Relaxed point defects in Er2OS2 (P21/c)

Each is one defect in a periodic cell, named by the atoms that it adds and removes. Nearby atoms may have rearranged, and its site needn't be the most stable one. Unless it was free, the lattice is the bulk crystal's, which may come from another functional.

Er in place of one S atom (Er25O12S23, charge +2, atomic moments summing to 0.9 μB), loosely relaxed in r2SCAN:
60
Lattice="1.1266 6.799 -6.6913 8.1789 -6.799 -0.0012 -7.0523 -6.799 -6.69" pbc="T T T"
S -4.631 -0.823 -12.709
Er -3.25 -2.973 -11.607
Er 1.75 -5.782 -11.401
O 0.609 -7.521 -10.975
Er -3.658 1.023 -10.97
S -0.081 -4.124 -10.652
S -3.079 -5.231 -10.06
S -1.996 -0.93 -9.881
S 3.122 -2.467 -9.537
O 2.768 -6.073 -9.398
S -5.166 -2.578 -9.405
O 2.531 0.631 -8.97
Er 0.75 -7.962 -8.84
Er 0.919 -0.878 -8.832
Er -1.446 3.001 -8.48
Er -3.871 -7.184 -8.259
Er -1.51 -3.732 -8.293
Er 4.407 -0.347 -8.335
Er 4.188 -7.37 -8.142
Er 2.038 -4.359 -7.938
Er 2.01 2.458 -7.796
Er 1.913 -11.258 -7.744
O 0.401 -2.759 -7.744
O 0.366 4.001 -7.693
O 0.317 -9.68 -7.571
S -0.186 -5.862 -7.388
S 4.686 -4.982 -7.057
S -0.161 0.946 -7.139
S 4.594 1.912 -6.815
S -3.576 -4.921 -6.656
S 5.791 -1.953 -6.535
S -2.275 -1.864 -6.496
S -2.368 -8.626 -6.414
S 2.42 -7.646 -6.193
S 2.663 -0.833 -6.032
O 2 -3.979 -5.756
O 1.932 2.886 -5.607
O 1.96 -10.941 -5.477
Er 0.438 -2.351 -5.519
Er 0.225 4.342 -5.517
Er 0.35 -9.197 -5.401
Er -1.772 -6.309 -5.148
Er 3.888 -9.575 -4.989
Er 6.168 -6.375 -5.042
Er 3.872 -3.084 -5.046
Er 5.69 0.213 -4.946
Er 1.508 -5.719 -4.444
O -0.162 -0.562 -4.356
Er 1.402 1.055 -4.442
O -0.079 -7.361 -4.306
S -0.687 -4.223 -3.889
S 7.327 -4.268 -3.805
S 4.101 -5.291 -3.553
S 5.303 -8.245 -3.142
S 5.136 -1.573 -3.041
S 1.973 -2.496 -2.779
Er -0.261 -1.007 -2.194
O 1.309 0.585 -2.243
Er 5.442 -3.78 -1.566
S 6.68 -5.963 -0.539

Er in place of one S atom (Er25O12S23, charge +4, atomic moments summing to 0.9 μB), loosely relaxed in r2SCAN:
60
Lattice="1.1266 6.799 -6.6913 8.1789 -6.799 -0.0012 -7.0523 -6.799 -6.69" pbc="T T T"
S -4.551 -0.829 -12.866
Er -3.292 -2.949 -11.651
Er 2.547 -5.757 -11.253
O 0.852 -7.225 -11.149
S -2.792 -5.214 -10.255
S -3.119 1.668 -10.197
S 1.918 -3.288 -9.942
S -1.81 -1.459 -9.801
S -5.091 -2.523 -9.496
O 2.352 -6.256 -9.069
Er 0.807 -7.86 -9.025
O 2.538 0.541 -8.969
Er 0.816 -1.06 -8.82
Er 4.04 -3.039 -8.519
Er -3.709 -7.119 -8.42
Er -3.924 -0.353 -8.401
Er -1.201 2.833 -8.408
Er 4.566 -0.012 -8.321
Er -1.813 -3.667 -8.233
Er 1.819 -11.217 -7.993
O 0.258 -9.605 -7.824
Er 2.079 2.418 -7.826
O 0.447 3.975 -7.722
Er 1.521 -4.738 -7.634
O 0.127 -2.977 -7.605
S -0.612 -6.092 -7.459
S -0.13 0.818 -7.098
S -3.661 -4.962 -6.86
S 4.643 -4.954 -6.884
S 4.623 2.01 -6.776
S 5.799 -2.004 -6.584
S 2.59 -1.288 -6.602
S -2.411 -8.692 -6.461
S -2.466 -1.775 -6.482
S 2.4 -7.586 -6.22
O 1.777 -10.761 -5.859
Er 0.256 -9.037 -5.717
O 1.925 2.84 -5.663
O 1.784 -4.11 -5.594
Er 0.347 4.418 -5.561
Er 0.271 -2.448 -5.48
Er 3.713 -9.836 -5.292
Er 5.976 0.19 -5.146
Er -2.163 -6.442 -4.983
Er 6.097 -6.426 -4.977
Er 3.735 -3.104 -5.008
Er 1.366 1.009 -4.569
Er 1.375 -5.856 -4.374
O -0.254 -7.346 -4.34
O -0.248 -0.628 -4.294
S -0.842 -4.321 -3.873
S 7.407 -4.278 -3.924
S 4.118 -5.282 -3.6
S 5.2 -1.562 -3.277
S 4.851 -8.568 -3.184
S 2.027 -2.515 -2.825
O 1.429 0.594 -2.42
Er -0.101 -0.984 -2.138
Er 5.428 -3.72 -1.714
S 6.61 -5.955 -0.68
